Relaxed structures: In0.25Ga0.75As0.3125Sb0.6875/In0.125Ga0.875As0.125Sb0.875 on InAs(001)

Each layer is strained to the substrate's lattice, and an alloy is one quasirandom cell.

A superlattice of the two layers (As9Ga38In10Sb39), relaxed in r2SCAN:
96
Lattice="8.6069 0 0 0 8.6069 0 0 0 36.5486" pbc="T T T"
Ga 0.066 4.277 0.587
In 8.545 0.037 0.719
Ga 4.265 4.291 0.696
Ga 4.365 0.013 0.757
Sb 6.497 4.285 2.084
As 6.37 0.017 2.167
Sb 2.135 4.276 2.247
Sb 2.228 0.026 2.315
In 6.473 6.537 3.735
In 6.454 2.069 3.78
Ga 2.172 2.165 3.848
Ga 2.147 6.44 3.754
Sb 4.205 6.471 5.339
Sb 0.092 2.115 5.441
Sb 0.114 6.484 5.391
Sb 4.232 2.129 5.455
Ga 0.052 4.316 6.894
Ga 4.277 4.35 6.851
Ga 0.166 8.583 6.996
Ga 4.174 8.55 6.957
Sb 6.438 4.402 8.317
Sb 6.457 8.495 8.327
Sb 2.196 4.307 8.439
As 2.188 8.576 8.461
Ga 2.26 2.043 9.844
In 6.336 2.149 9.906
Ga 2.175 6.534 9.906
Ga 6.436 6.446 9.959
As 0.018 6.411 11.233
Sb 0.109 2.205 11.33
As 4.283 6.486 11.297
As 4.179 2.103 11.393
Ga 4.232 4.325 12.608
Ga 0.07 4.436 12.709
Ga 4.297 8.567 12.744
In 8.554 8.489 12.846
Sb 6.418 4.326 14.064
As 6.3 8.581 14.174
Sb 2.194 4.359 14.285
Sb 2.246 8.567 14.419
In 6.39 2.081 15.721
Ga 2.187 2.197 15.816
In 6.359 6.52 15.78
Ga 2.22 6.42 15.92
Sb 0.056 2.205 17.323
Sb 0.048 6.404 17.363
Sb 4.217 2.143 17.478
Sb 4.229 6.47 17.575
Ga 8.602 4.292 18.906
In 0.108 0.015 19.021
Ga 4.292 4.277 19.007
Ga 4.171 0.032 19.084
Sb 6.375 0.019 20.543
Sb 2.118 4.283 20.481
Sb 6.474 4.287 20.48
As 2.216 0.027 20.59
Ga 2.16 6.533 21.911
Ga 2.141 2.082 21.996
Ga 6.444 6.445 22.006
Ga 6.463 2.165 22.054
Sb 4.288 2.153 23.529
Sb 0.031 6.475 23.468
Sb 4.267 6.456 23.477
Sb 0.01 2.136 23.581
Ga 4.266 4.324 25.005
Ga 0.032 4.357 25.046
Ga 4.281 8.588 25.023
Ga 0.012 8.556 25.073
Sb 6.42 4.414 26.504
Sb 6.429 8.498 26.528
Sb 2.183 4.333 26.588
Sb 2.168 8.588 26.603
Ga 2.173 2.168 28.075
In 6.441 2.154 28.103
Ga 2.251 6.451 28.162
Ga 6.323 6.456 28.175
Sb 8.605 6.394 29.563
As 4.272 6.481 29.633
Sb 4.2 2.131 29.719
Sb 0.108 2.228 29.665
Ga 4.273 4.427 31.044
Ga 0.03 4.347 31.184
Ga 4.209 8.492 31.163
In 0.109 8.578 31.265
Sb 6.408 4.337 32.598
Sb 2.206 4.355 32.664
As 2.286 8.561 32.732
Sb 6.345 8.58 32.723
Ga 2.242 2.067 34.069
Ga 6.392 2.192 34.14
Ga 6.423 6.42 34.213
Ga 2.217 6.546 34.167
Sb 0.029 2.199 35.525
Sb 0.029 6.419 35.626
Sb 4.297 2.141 35.731
Sb 4.304 6.467 35.774
